Relaxed structures from a DFT study of these cases:
- a regular Si-Si bond with added 2 F near the interface of SiO2 on Si(001) (model 2)
- a regular Si-Si bond near the interface of SiO2 on Si(001) (model 2)

They can include metastable forms and reference structures, such as a clean host or a free molecule. Learned potentials proposed many of the starting structures, and made any amorphous part.

A periodic cell (F2H6O84Si167), relaxed in r2SCAN:
259
Lattice="12.1738 0 0 0 12.1738 0 0.0833 -0.0539 29.9199" pbc="T T T"
H 12.113 8.172 0.057
Si 9.064 6.948 0.213
Si 7.031 10.747 0.537
Si 4.102 5.237 0.665
O 7.844 7.931 0.659
Si 0.931 0.408 0.818
O 8.594 5.573 0.927
H 3.525 1.229 1.095
Si 10.059 3.006 1.09
O 3.836 6.785 1.054
Si 11.156 7.752 1.095
O 2.036 11.416 1.14
Si 4.91 1.756 1.21
Si 0.021 4.095 1.221
Si 10.905 11.643 1.257
Si 7.305 8.839 1.935
O 2.969 9.09 1.883
Si 6.138 0.049 2.208
Si 8.724 4.585 2.228
Si 1.125 2.33 2.3
Si 4.728 3.75 2.37
Si 3.523 7.639 2.411
Si 9.909 1.147 2.478
Si 12.042 6.062 2.466
Si 10.981 9.653 2.463
Si 2.501 10.556 2.452
Si 6.728 4.267 3.535
Si 5.573 7.991 3.498
Si 7.916 0.659 3.633
Si 9.018 9.185 3.617
Si 4.341 11.489 3.61
Si 2.948 2.997 3.681
Si 1.781 6.666 3.706
Si 10.258 5.452 3.821
Si 0.623 10.217 3.826
Si 11.634 1.806 3.873
Si 6.113 6.121 4.896
Si 3.663 1.153 4.976
Si 7.293 2.472 4.993
Si 9.619 7.344 5.04
Si 4.92 9.703 5.01
Si 8.473 10.99 5.013
Si 2.374 4.827 5.053
Si 0.032 12.099 5.126
Si 10.954 3.647 5.157
Si 1.2 8.421 5.164
Si 4.272 5.473 6.307
Si 1.876 0.553 6.416
Si 5.471 1.821 6.352
Si 9.097 3.025 6.43
Si 7.839 6.699 6.405
Si 11.478 7.881 6.43
Si 3.08 9.083 6.395
Si 6.686 10.349 6.397
Si 10.315 11.537 6.399
Si 0.597 4.258 6.488
Si 6.079 -0.004 7.734
Si 4.857 3.652 7.715
Si 3.653 7.265 7.743
Si 9.724 1.185 7.77
Si 1.224 2.382 7.775
Si 8.483 4.867 7.764
Si 12.117 6.082 7.813
Si 7.261 8.527 7.77
Si 10.906 9.724 7.775
Si 2.454 10.903 7.766
Si 7.907 0.555 9.11
Si 11.565 1.767 9.141
Si 3.037 3.035 9.114
Si 6.669 4.235 9.117
Si 1.8 6.715 9.118
Si 5.44 7.911 9.124
Si 9.089 9.115 9.135
Si 0.582 10.332 9.106
Si 4.266 11.553 9.102
Si 10.299 5.455 9.159
Si 7.268 2.363 10.445
Si 3.636 1.183 10.465
Si 10.929 3.601 10.478
Si 2.396 4.873 10.454
Si 6.075 6.088 10.459
Si 9.705 7.309 10.498
Si 1.171 8.539 10.496
Si 4.849 9.751 10.484
Si 8.521 10.934 10.52
Si 12.166 12.111 10.537
Si 5.459 1.743 11.824
Si 9.093 2.927 11.795
Si 0.566 4.281 11.829
Si 4.242 5.473 11.785
Si 7.882 6.709 11.841
Si 2.99 9.208 11.825
Si 6.677 10.345 11.848
Si 1.84 0.573 11.873
Si 11.509 7.94 11.878
Si 10.353 11.473 11.938
Si 1.22 2.448 13.142
Si 4.843 3.6 13.097
Si 8.433 4.775 13.052
Si 3.603 7.343 13.062
Si 9.711 1.145 13.239
Si 12.044 6.092 13.195
Si 7.314 8.566 13.223
Si 2.432 10.96 13.343
Si 6.035 12.115 13.263
Si 10.936 9.668 13.414
Si 6.651 4.185 14.443
Si 1.786 6.767 14.393
Si 5.407 7.955 14.423
Si 11.588 1.849 14.493
Si 3.068 3.017 14.48
Si 10.14 5.395 14.472
Si 7.867 0.517 14.609
Si 9.048 9.101 14.797
Si 0.626 10.377 14.785
Si 4.286 11.491 14.762
Si 6.043 6.093 15.644
Si 2.51 4.965 15.651
Si 7.387 2.448 15.846
Si 10.951 3.668 15.838
Si 9.024 6.935 15.891
F 11.229 7.553 15.923
Si 12.171 0.18 16.032
Si 3.68 1.283 15.962
Si 1.61 8.527 15.981
Si 5.039 9.586 16.116
Si 8.529 11.012 16.179
O 7.469 6.598 16.301
Si 0.646 4.52 16.978
Si 4.139 5.988 17.026
Si 5.575 1.983 17.205
Si 9.336 2.623 17.197
Si 12.184 7.498 17.245
Si 10.127 0.311 17.258
Si 3.497 8.281 17.325
Si 1.82 0.919 17.355
F 9.611 6.605 17.358
Si 6.868 9.972 17.574
O 0.258 5.97 17.699
O 5.321 3.315 18.107
O 6.046 0.838 18.25
H 2.183 11.957 18.239
O 11.418 8.243 18.425
Si 1.482 3.002 18.518
O 9.108 3.362 18.665
Si 4.283 4.395 18.717
O 3.128 8.562 18.91
Si 6.06 11.603 19.029
O 2.903 3.61 19.073
O 9.943 10.21 19.187
Si 7.374 8.403 19.399
Si 10.517 11.703 19.419
O 6.357 7.119 19.507
O 8.932 7.899 19.542
Si 10.34 8.696 19.528
O 4.565 11.367 19.628
O 0.477 2.926 19.788
O 12.091 11.726 19.866
O 4.911 4.967 20.091
Si 8.911 3.211 20.267
O 7.093 11.705 20.278
Si 3.034 8.353 20.517
O 7.896 1.99 20.554
H 7.077 9.22 20.597
O 9.675 0.1 20.684
Si 5.456 6.38 20.654
O 2.365 0.054 20.803
O 1.542 7.88 20.931
O 11.128 8.704 20.926
O 10.33 2.886 20.966
O 8.276 4.511 20.999
O 4.176 7.311 21.015
Si 3.69 11.297 20.982
Si 8.14 0.475 21.059
Si 11.914 2.761 21.207
O 3.273 9.765 21.247
Si 0.789 12.129 21.185
Si 0.122 7.915 21.712
O 0.203 1.33 21.795
O 11.766 6.394 21.799
O 6.356 6.008 21.953
O 4.591 11.764 22.23
O 0.149 3.87 22.289
Si 7.374 4.795 22.328
O 0.693 10.994 22.303
H 7.955 0.333 22.505
O 6.604 3.428 22.762
Si 12.041 5.305 22.948
O 0.201 8.634 23.172
O 8.274 5.222 23.61
Si 0.091 10.207 23.56
O 1.185 5.794 23.723
Si 4.626 0.028 23.78
O 4.988 1.594 23.786
O 10.742 10.722 23.782
O 10.841 5.32 24.014
Si 6.147 2.652 24.111
O 3.169 11.922 24.428
Si 9.465 4.788 24.625
O 5.739 11.406 24.623
O 9.601 3.173 24.726
O 7.375 1.855 24.822
O 8.234 10.643 24.767
O 6.348 8.884 24.949
O 0.989 10.503 24.882
O 3.263 5.195 25.018
O 5.62 6.362 24.954
Si 9.758 11.088 25.017
O 5.54 3.753 25.116
O 9.707 0.533 25.218
Si 1.68 5.395 25.192
Si 6.754 10.396 25.346
Si 8.879 1.912 25.433
Si 4.77 5.102 25.509
Si 2.413 10.984 25.498
O 0.994 3.969 25.599
Si 6.072 7.607 25.88
O 3.337 9.71 25.88
O 9.239 5.444 26.091
O 1.311 6.608 26.206
O 10.333 10.174 26.219
O 2.924 2.455 26.587
O 7.408 7.241 26.711
O 0.466 1.548 26.811
Si 1.384 2.908 26.77
O 4.888 7.918 26.935
O 2.174 11.755 26.896
O 8.804 2.227 27.014
O 6.694 10.542 26.978
O 4.749 5.178 27.126
H 3.634 2.677 27.199
Si 8.3 6.02 27.277
Si 3.754 9.001 27.285
O 12.041 8.498 27.495
Si 1.116 7.428 27.592
Si 11.147 9.868 27.569
Si 0.918 0.229 27.673
O 7.321 4.816 27.771
O 2.45 8.297 27.928
O 12.024 11.205 27.853
O 5.44 2.927 28.081
O 1.118 3.698 28.139
Si 5.785 4.518 28.161
O 5.52 0.3 28.254
O 4.433 10.063 28.316
Si 5.849 10.874 28.352
O 9.286 0.144 28.488
Si 8.89 1.716 28.528
O 9.167 6.593 28.525
O 0.941 6.283 28.743
O 10.017 9.781 28.755
Si 5.874 1.679 29.036
O 1.275 0.748 29.17
O 7.469 1.826 29.286
Si 1.313 4.783 29.299
O 9.891 2.639 29.398
O 5.498 5.128 29.621
Si 9.398 11.087 29.577
O 2.889 4.694 29.737

A periodic cell (F2H6O84Si167, charge +1, net moment 1 μB), relaxed in r2SCAN:
259
Lattice="12.1738 0 0 0 12.1738 0 0.0833 -0.0539 29.9199" pbc="T T T"
H 12.103 8.172 0.052
Si 9.053 6.964 0.228
Si 7.023 10.758 0.534
Si 4.082 5.242 0.664
O 7.831 7.948 0.663
Si 0.921 0.417 0.815
O 8.576 5.592 0.942
O 3.813 6.79 1.049
H 3.513 1.231 1.101
Si 10.045 3.017 1.083
Si 11.148 7.762 1.097
O 2.026 11.427 1.137
Si 4.897 1.762 1.209
Si 0.007 4.106 1.214
Si 10.896 11.653 1.253
Si 7.292 8.854 1.938
O 2.958 9.098 1.879
Si 6.13 0.058 2.204
Si 8.712 4.591 2.23
Si 1.113 2.341 2.293
Si 4.715 3.756 2.366
Si 3.51 7.647 2.405
Si 2.492 10.565 2.446
Si 9.899 1.157 2.473
Si 12.031 6.07 2.464
Si 10.972 9.664 2.461
Si 6.715 4.27 3.53
Si 5.561 7.996 3.491
Si 7.908 0.665 3.628
Si 9.01 9.193 3.615
Si 4.334 11.495 3.602
Si 2.935 3.003 3.673
Si 1.77 6.676 3.701
Si 10.25 5.458 3.82
Si 0.614 10.227 3.82
Si 11.623 1.817 3.866
Si 6.103 6.125 4.887
Si 3.653 1.158 4.964
Si 7.284 2.477 4.986
Si 2.366 4.835 5.042
Si 9.611 7.352 5.037
Si 4.91 9.707 5
Si 8.465 10.997 5.01
Si 0.022 12.109 5.117
Si 10.947 3.654 5.154
Si 1.19 8.431 5.158
Si 5.46 1.824 6.339
Si 4.263 5.475 6.297
Si 1.867 0.562 6.403
Si 9.087 3.031 6.422
Si 7.828 6.702 6.396
Si 11.471 7.89 6.425
Si 3.072 9.091 6.386
Si 6.674 10.351 6.389
Si 10.31 11.542 6.391
Si 0.593 4.27 6.478
Si 6.061 0 7.721
Si 4.851 3.653 7.703
Si 3.643 7.269 7.727
Si 9.714 1.188 7.756
Si 1.225 2.396 7.758
Si 8.474 4.872 7.757
Si 12.113 6.09 7.805
Si 7.249 8.528 7.759
Si 10.905 9.732 7.771
Si 2.449 10.915 7.754
Si 7.892 0.555 9.089
Si 11.564 1.778 9.11
Si 3.037 3.035 9.106
Si 6.657 4.239 9.107
Si 10.295 5.459 9.146
Si 1.798 6.72 9.109
Si 5.423 7.916 9.109
Si 9.08 9.117 9.117
Si 0.589 10.338 9.099
Si 4.251 11.568 9.1
Si 7.255 2.361 10.424
Si 2.404 4.877 10.44
Si 6.063 6.098 10.443
Si 3.628 1.195 10.479
Si 10.918 3.596 10.454
Si 9.699 7.314 10.479
Si 1.184 8.543 10.493
Si 4.829 9.756 10.465
Si 8.491 10.93 10.492
Si 12.177 12.136 10.504
Si 5.461 1.76 11.831
Si 9.081 2.917 11.765
Si 0.572 4.257 11.789
Si 4.238 5.481 11.787
Si 7.872 6.723 11.815
Si 2.998 9.209 11.842
Si 6.648 10.334 11.827
Si 1.828 0.58 11.89
Si 11.515 7.941 11.856
Si 10.349 11.493 11.855
Si 8.435 4.785 13.005
Si 4.87 3.63 13.114
Si 12.073 6.067 13.138
Si 3.648 7.355 13.091
Si 9.698 1.121 13.185
Si 1.207 2.462 13.162
Si 7.339 8.562 13.229
Si 6.01 12.102 13.238
Si 10.969 9.731 13.33
Si 2.421 10.96 13.364
Si 10.178 5.397 14.392
Si 1.782 6.742 14.361
Si 7.859 0.493 14.546
Si 11.541 1.833 14.47
Si 3.087 3.004 14.49
Si 6.683 4.245 14.468
Si 5.458 7.945 14.488
Si 9.099 9.297 14.705
Si 0.574 10.415 14.792
Si 4.271 11.502 14.77
Si 8.815 7.076 15.245
Si 2.722 5.036 15.607
Si 7.325 2.397 15.751
Si 10.71 3.596 15.771
Si 6.203 6.143 15.774
Si 1.408 8.448 15.936
Si 3.657 1.279 16.002
Si 12.116 0.215 16.078
Si 4.953 9.582 16.13
Si 8.488 11.059 16.185
O 7.694 6.652 16.405
O 11.886 4.092 16.821
F 10.88 6.56 16.925
Si 4.253 6.007 17.11
Si 5.589 1.966 17.179
Si 9.163 2.583 17.187
Si 1.218 4.437 17.2
Si 10.06 0.335 17.302
Si 3.37 8.255 17.335
Si 1.825 0.845 17.416
Si 12.147 7.392 17.386
Si 6.826 9.977 17.564
O 5.528 3.381 18
F 0.858 6.058 18.062
H 2.19 11.802 18.186
O 6.036 0.855 18.267
O 8.943 3.383 18.622
O 11.667 8.146 18.683
Si 1.806 2.859 18.759
Si 4.479 4.335 18.773
O 3.006 8.522 18.919
Si 6.04 11.611 19.038
O 10.07 10.149 19.11
O 3.28 3.338 19.267
O 9.048 7.82 19.31
Si 7.497 8.414 19.323
Si 10.516 11.677 19.43
O 6.408 7.206 19.517
Si 10.411 8.658 19.578
O 4.542 11.369 19.62
O 12.092 11.754 19.855
O 0.748 2.998 19.966
O 5.134 4.965 20.096
Si 8.925 3.189 20.237
O 7.062 11.703 20.291
Si 3.008 8.322 20.537
O 7.96 1.952 20.601
H 7.411 9.235 20.551
O 9.651 -0.035 20.72
O 10.43 2.827 20.704
Si 5.543 6.424 20.663
O 2.353 0.031 20.814
O 8.365 4.478 21.047
O 4.179 7.266 20.959
O 1.522 7.877 21.006
O 11.047 8.685 21.047
Si 3.688 11.281 20.99
Si 8.137 0.424 21.094
Si 11.946 2.743 21.23
O 3.298 9.737 21.238
Si 0.778 12.102 21.2
O 0.184 1.298 21.818
O 11.752 6.373 21.825
Si 0.095 7.903 21.79
O 6.463 6.077 21.951
O 4.588 11.75 22.232
Si 7.422 4.813 22.344
O 0.671 10.934 22.278
O 12.156 3.827 22.38
H 7.937 0.28 22.535
O 6.593 3.476 22.748
Si 12.007 5.299 22.999
O 0.185 8.617 23.244
O 8.301 5.224 23.639
Si 0.08 10.207 23.585
O 5.013 1.601 23.748
O 1.2 5.755 23.701
Si 4.635 0.038 23.779
O 10.738 10.739 23.785
Si 6.157 2.673 24.093
O 10.849 5.394 24.101
O 3.177 11.951 24.43
O 5.744 11.414 24.622
O 9.64 3.19 24.748
Si 9.478 4.804 24.676
O 7.402 1.885 24.779
O 8.233 10.656 24.772
O 5.628 6.361 24.948
O 6.353 8.888 24.947
O 0.994 10.543 24.879
O 3.271 5.197 25.01
Si 9.756 11.102 25.024
O 5.541 3.751 25.114
O 9.712 0.547 25.217
Si 1.688 5.388 25.188
Si 8.89 1.929 25.431
Si 6.754 10.4 25.35
Si 4.776 5.103 25.509
Si 2.422 11.01 25.502
O 0.997 3.966 25.594
Si 6.069 7.609 25.877
O 3.339 9.729 25.869
O 9.229 5.441 26.137
O 1.307 6.61 26.185
O 10.335 10.184 26.218
O 2.924 2.469 26.586
O 7.396 7.244 26.723
O 0.463 1.547 26.805
Si 1.381 2.908 26.769
O 4.873 7.92 26.917
O 2.183 11.77 26.903
O 8.778 2.232 27.011
O 6.688 10.545 26.98
O 4.75 5.184 27.123
H 3.627 2.664 27.216
Si 8.284 6.03 27.308
Si 3.746 9.007 27.273
O 12.031 8.497 27.483
Si 1.109 7.429 27.575
Si 11.146 9.871 27.57
Si 0.916 0.233 27.674
O 7.313 4.822 27.799
O 2.439 8.303 27.908
O 12.031 11.201 27.854
O 5.427 2.931 28.085
O 1.101 3.698 28.136
Si 5.773 4.521 28.17
O 5.506 0.303 28.251
O 4.426 10.061 28.311
Si 5.838 10.877 28.351
O 9.282 0.152 28.481
Si 8.876 1.721 28.525
O 9.156 6.612 28.544
O 0.934 6.286 28.726
O 10.014 9.788 28.753
Si 5.862 1.68 29.035
O 1.266 0.761 29.169
O 7.456 1.823 29.287
Si 1.3 4.788 29.29
O 9.875 2.649 29.392
O 5.48 5.134 29.627
Si 9.392 11.094 29.571
O 2.873 4.694 29.733

A periodic cell (F2H6O84Si167), relaxed in r2SCAN:
259
Lattice="12.1738 0 0 0 12.1738 0 0.0833 -0.0539 29.9199" pbc="T T T"
H 12.097 8.167 0.051
Si 9.053 6.96 0.232
Si 7.024 10.755 0.539
Si 4.082 5.239 0.668
O 7.83 7.943 0.665
Si 0.921 0.415 0.819
O 8.578 5.585 0.94
O 3.814 6.788 1.049
H 3.514 1.23 1.097
Si 10.045 3.015 1.088
Si 11.148 7.759 1.102
O 2.027 11.423 1.135
Si 4.897 1.76 1.213
Si 0.008 4.103 1.218
Si 10.896 11.65 1.256
Si 7.293 8.849 1.943
O 2.959 9.096 1.874
Si 6.13 0.054 2.208
Si 8.713 4.59 2.235
Si 1.114 2.339 2.297
Si 4.717 3.754 2.369
Si 3.51 7.646 2.407
Si 2.493 10.562 2.446
Si 9.899 1.154 2.474
Si 12.033 6.068 2.468
Si 10.972 9.662 2.464
Si 6.717 4.269 3.534
Si 5.561 7.994 3.495
Si 7.909 0.663 3.632
Si 9.01 9.191 3.619
Si 4.333 11.491 3.604
Si 2.937 3 3.678
Si 1.772 6.675 3.705
Si 10.251 5.458 3.824
Si 0.615 10.225 3.822
Si 11.623 1.815 3.869
Si 6.105 6.123 4.892
Si 3.655 1.154 4.966
Si 7.286 2.475 4.989
Si 2.369 4.834 5.045
Si 9.612 7.35 5.043
Si 4.911 9.705 5.004
Si 8.465 10.995 5.014
Si 0.023 12.107 5.12
Si 10.948 3.653 5.158
Si 1.191 8.43 5.162
Si 5.462 1.819 6.341
Si 4.264 5.474 6.303
Si 1.868 0.56 6.405
Si 9.088 3.03 6.427
Si 7.83 6.7 6.403
Si 11.473 7.89 6.431
Si 3.072 9.09 6.39
Si 6.675 10.349 6.394
Si 10.311 11.54 6.396
Si 0.596 4.269 6.48
Si 6.064 -0.003 7.728
Si 4.855 3.648 7.704
Si 3.646 7.27 7.733
Si 9.714 1.186 7.762
Si 1.23 2.395 7.76
Si 8.476 4.87 7.764
Si 12.117 6.088 7.809
Si 7.251 8.527 7.766
Si 10.904 9.732 7.778
Si 2.45 10.915 7.758
Si 7.896 0.548 9.098
Si 11.568 1.777 9.11
Si 3.042 3.034 9.11
Si 6.657 4.233 9.111
Si 1.801 6.721 9.115
Si 5.425 7.918 9.116
Si 9.08 9.116 9.125
Si 0.59 10.336 9.104
Si 4.253 11.562 9.105
Si 10.3 5.46 9.15
Si 7.261 2.357 10.426
Si 2.409 4.877 10.444
Si 6.071 6.096 10.441
Si 3.636 1.194 10.482
Si 10.923 3.594 10.452
Si 9.697 7.311 10.483
Si 1.183 8.542 10.501
Si 4.841 9.761 10.473
Si 8.484 10.924 10.505
Si 12.175 12.136 10.506
Si 5.468 1.757 11.837
Si 9.087 2.919 11.764
Si 0.572 4.265 11.787
Si 4.244 5.486 11.79
Si 7.874 6.713 11.817
Si 3.003 9.211 11.84
Si 1.831 0.582 11.889
Si 11.513 7.942 11.866
Si 6.661 10.296 11.854
Si 10.35 11.489 11.858
Si 8.454 4.786 13.015
Si 4.884 3.634 13.115
Si 12.062 6.06 13.146
Si 3.646 7.362 13.096
Si 9.703 1.123 13.181
Si 1.209 2.467 13.156
Si 6.021 12.093 13.231
Si 7.373 8.505 13.285
Si 10.967 9.739 13.342
Si 2.432 10.962 13.361
Si 10.17 5.434 14.418
Si 1.775 6.745 14.35
Si 7.864 0.499 14.544
Si 11.542 1.842 14.467
Si 3.091 3.013 14.48
Si 6.693 4.266 14.47
Si 5.453 7.939 14.497
Si 9.127 9.28 14.735
Si 0.583 10.419 14.783
Si 4.28 11.504 14.764
Si 8.627 7.044 15.153
Si 2.711 5.04 15.599
Si 7.32 2.405 15.745
Si 10.711 3.613 15.757
Si 6.208 6.151 15.79
Si 1.413 8.451 15.925
Si 3.657 1.285 15.989
Si 12.117 0.218 16.067
Si 4.947 9.581 16.128
Si 8.503 11.062 16.167
O 7.664 6.657 16.497
O 11.874 4.084 16.84
F 10.869 6.575 16.908
Si 4.238 6.005 17.106
Si 5.584 1.971 17.172
Si 9.164 2.594 17.17
Si 1.208 4.449 17.192
Si 10.058 0.346 17.29
Si 3.365 8.255 17.334
Si 1.824 0.856 17.402
Si 12.133 7.402 17.363
Si 6.832 9.982 17.549
O 5.516 3.381 18.003
F 0.845 6.066 18.05
H 2.193 11.82 18.182
O 6.017 0.858 18.269
O 8.953 3.39 18.617
Si 1.803 2.869 18.746
O 11.668 8.15 18.674
Si 4.464 4.339 18.768
O 3 8.526 18.923
Si 6.04 11.608 19.024
O 10.072 10.155 19.107
O 3.273 3.335 19.279
O 9.047 7.825 19.312
Si 7.495 8.419 19.305
Si 10.516 11.685 19.413
O 6.408 7.211 19.519
Si 10.411 8.662 19.564
O 4.546 11.354 19.621
O 12.092 11.755 19.853
O 0.741 3.001 19.955
O 5.129 4.966 20.093
Si 8.925 3.193 20.225
O 7.057 11.71 20.286
Si 3.007 8.32 20.535
H 7.409 9.236 20.538
O 7.957 1.959 20.593
O 9.652 -0.028 20.708
O 10.425 2.831 20.715
Si 5.541 6.424 20.654
O 2.356 0.028 20.816
O 8.365 4.48 21.043
O 4.179 7.268 20.963
O 1.524 7.871 21.014
O 11.049 8.689 21.037
Si 3.688 11.274 20.985
Si 8.137 0.429 21.078
Si 11.946 2.745 21.22
O 3.291 9.733 21.247
Si 0.778 12.106 21.192
O 0.189 1.302 21.814
O 11.743 6.376 21.828
Si 0.091 7.905 21.782
O 6.457 6.073 21.95
O 4.586 11.744 22.232
Si 7.42 4.813 22.335
O 0.668 10.942 22.278
O 12.16 3.828 22.376
H 7.941 0.287 22.521
O 6.595 3.473 22.747
Si 12.005 5.298 22.994
O 0.179 8.62 23.24
O 8.298 5.222 23.635
Si 0.078 10.209 23.578
O 5.013 1.598 23.749
O 1.196 5.755 23.703
Si 4.634 0.035 23.775
O 10.736 10.741 23.786
Si 6.156 2.671 24.089
O 10.848 5.389 24.101
O 3.176 11.951 24.431
O 5.74 11.412 24.625
O 9.636 3.189 24.749
Si 9.474 4.804 24.671
O 7.398 1.884 24.784
O 8.23 10.656 24.774
O 6.353 8.887 24.949
O 0.991 10.541 24.876
O 3.269 5.201 25.012
O 5.627 6.36 24.95
Si 9.754 11.102 25.024
O 5.537 3.749 25.11
O 9.709 0.546 25.22
Si 1.685 5.388 25.187
Si 8.887 1.928 25.433
Si 6.751 10.4 25.352
Si 4.774 5.101 25.508
Si 2.418 11.009 25.499
O 0.998 3.965 25.596
Si 6.068 7.608 25.879
O 3.335 9.727 25.869
O 9.224 5.442 26.133
O 1.303 6.609 26.186
O 10.331 10.182 26.218
O 2.925 2.468 26.591
O 7.392 7.243 26.728
O 0.463 1.547 26.807
Si 1.381 2.908 26.773
O 4.869 7.919 26.916
O 2.18 11.768 26.902
O 8.779 2.232 27.013
O 6.686 10.543 26.981
O 4.749 5.18 27.122
H 3.627 2.664 27.221
Si 8.282 6.028 27.309
Si 3.743 9.008 27.273
O 12.029 8.496 27.482
Si 1.106 7.428 27.576
Si 11.143 9.871 27.57
Si 0.915 0.232 27.676
O 7.31 4.819 27.797
O 2.436 8.303 27.907
O 12.029 11.201 27.85
O 5.426 2.927 28.085
O 1.101 3.698 28.138
Si 5.771 4.518 28.171
O 5.506 0.301 28.252
O 4.425 10.061 28.31
Si 5.84 10.875 28.356
O 9.282 0.152 28.483
Si 8.876 1.721 28.528
O 9.155 6.608 28.544
O 0.933 6.284 28.726
O 10.011 9.788 28.752
Si 5.86 1.678 29.04
O 1.265 0.757 29.17
O 7.455 1.823 29.286
Si 1.298 4.786 29.296
O 9.874 2.651 29.394
O 5.478 5.133 29.625
Si 9.391 11.094 29.575
O 2.874 4.694 29.732
